Relaxed structures: Cu(111) on W2C(101) (ζ-Fe2N structure)

The metal film is strained to fit the substrate, and the learned potential PET-MAD placed it. DFT then relaxed the substrate's upper half and the film's two nearest planes, with the rest of the film rigid.

The substrate's slab alone (24 C and 48 W atoms), relaxed in r2SCAN+rVV10:
72
Lattice="-7.0126 0 0 0 -12.1288 0 0 0 28.0929" pbc="T T F"
C -4.879 -8.351 5.5
C -4.879 -2.286 5.5
W -6.372 -9.861 5.741
C -1.377 -9.886 5.686
C -1.356 -6.831 5.712
W -6.372 -3.797 5.741
C -1.377 -3.821 5.686
C -1.356 -0.767 5.712
W -6.339 -6.83 5.764
W -6.339 -0.765 5.764
W -3.362 -9.738 6.168
W -3.344 -6.97 6.175
W -3.362 -3.673 6.168
W -3.344 -0.906 6.175
W -1.197 -11.386 7.227
W -1.201 -8.363 7.194
W -1.197 -5.322 7.227
W -1.201 -2.298 7.194
C -3.292 -11.38 7.456
C -3.292 -5.315 7.456
W -5.376 -11.367 7.699
W -5.376 -5.303 7.699
W -5.358 -8.379 7.8
W -5.358 -2.315 7.8
W -3.115 -9.867 8.934
W -3.112 -6.82 8.939
W -3.115 -3.803 8.934
W -3.112 -0.756 8.939
C -1.658 -8.361 9.223
C -5.175 -6.798 9.216
C -1.658 -2.296 9.223
C -5.175 -0.734 9.216
W -0.185 -9.842 9.523
W -0.227 -6.809 9.477
W -0.185 -3.777 9.523
W -0.227 -0.745 9.477
W -4.985 -11.404 10.721
W -5.045 -8.367 10.669
W -4.985 -5.34 10.721
W -5.045 -2.302 10.669
C -0.072 -11.377 10.94
C -0.072 -5.313 10.94
C -3.594 -9.851 11.042
C -3.594 -3.787 11.042
W -2.155 -11.378 11.243
W -2.155 -5.314 11.243
W -2.165 -8.327 11.262
W -2.165 -2.263 11.262
W -7.007 -9.857 12.439
W -7.007 -3.792 12.439
W -6.937 -6.757 12.475
W -6.937 -0.693 12.475
C -5.534 -8.333 12.693
C -1.998 -6.79 12.74
C -5.534 -2.268 12.693
C -1.998 -0.726 12.74
W -4.069 -6.784 12.958
W -4.069 -0.72 12.958
W -4.036 -9.777 13.104
W -4.036 -3.712 13.104
W -1.766 -8.517 13.938
W -1.766 -2.453 13.938
W -1.939 -11.264 14.107
W -1.939 -5.2 14.107
W -5.953 -11.422 14.482
C -3.921 -11.423 14.535
W -5.953 -5.357 14.482
C -3.921 -5.359 14.535
W -6.182 -8.341 14.582
W -6.182 -2.277 14.582
C -0.436 -9.96 14.834
C -0.436 -3.896 14.834

The strained film alone (56 Cu atoms), relaxed in r2SCAN+rVV10:
56
Lattice="-7.0126 0 0 0 -12.1288 0 0 0 28.0929" pbc="T T F"
Cu -4.797 -11.296 17.208
Cu -2.293 -10.429 17.208
Cu -6.801 -9.563 17.208
Cu -4.296 -8.697 17.208
Cu -1.792 -7.83 17.208
Cu -6.3 -6.964 17.208
Cu -3.795 -6.098 17.208
Cu -1.291 -5.231 17.208
Cu -5.799 -4.365 17.208
Cu -3.294 -3.498 17.208
Cu -0.79 -2.632 17.208
Cu -5.298 -1.766 17.208
Cu -2.794 -0.899 17.208
Cu -0.289 -0.033 17.208
Cu -1.797 -11.872 19.156
Cu -6.305 -11.006 19.156
Cu -3.801 -10.139 19.156
Cu -1.296 -9.273 19.156
Cu -5.804 -8.407 19.156
Cu -3.3 -7.54 19.156
Cu -0.795 -6.674 19.156
Cu -5.303 -5.808 19.156
Cu -2.799 -4.941 19.156
Cu -0.294 -4.075 19.156
Cu -4.802 -3.209 19.156
Cu -2.298 -2.342 19.156
Cu -6.806 -1.476 19.156
Cu -4.301 -0.61 19.156
Cu -3.314 -11.584 21.12
Cu -0.809 -10.718 21.12
Cu -5.317 -9.852 21.12
Cu -2.813 -8.985 21.12
Cu -0.308 -8.119 21.12
Cu -4.816 -7.253 21.12
Cu -2.312 -6.386 21.12
Cu -6.82 -5.52 21.12
Cu -4.316 -4.654 21.12
Cu -1.811 -3.787 21.12
Cu -6.319 -2.921 21.12
Cu -3.815 -2.054 21.12
Cu -1.31 -1.188 21.12
Cu -5.818 -0.322 21.12
Cu -4.816 -11.295 23.176
Cu -2.312 -10.429 23.176
Cu -6.82 -9.563 23.176
Cu -4.316 -8.697 23.176
Cu -1.811 -7.83 23.176
Cu -6.319 -6.964 23.176
Cu -3.815 -6.098 23.176
Cu -1.31 -5.231 23.176
Cu -5.818 -4.365 23.176
Cu -3.314 -3.498 23.176
Cu -0.809 -2.632 23.176
Cu -5.317 -1.766 23.176
Cu -2.813 -0.899 23.176
Cu -0.308 -0.033 23.176
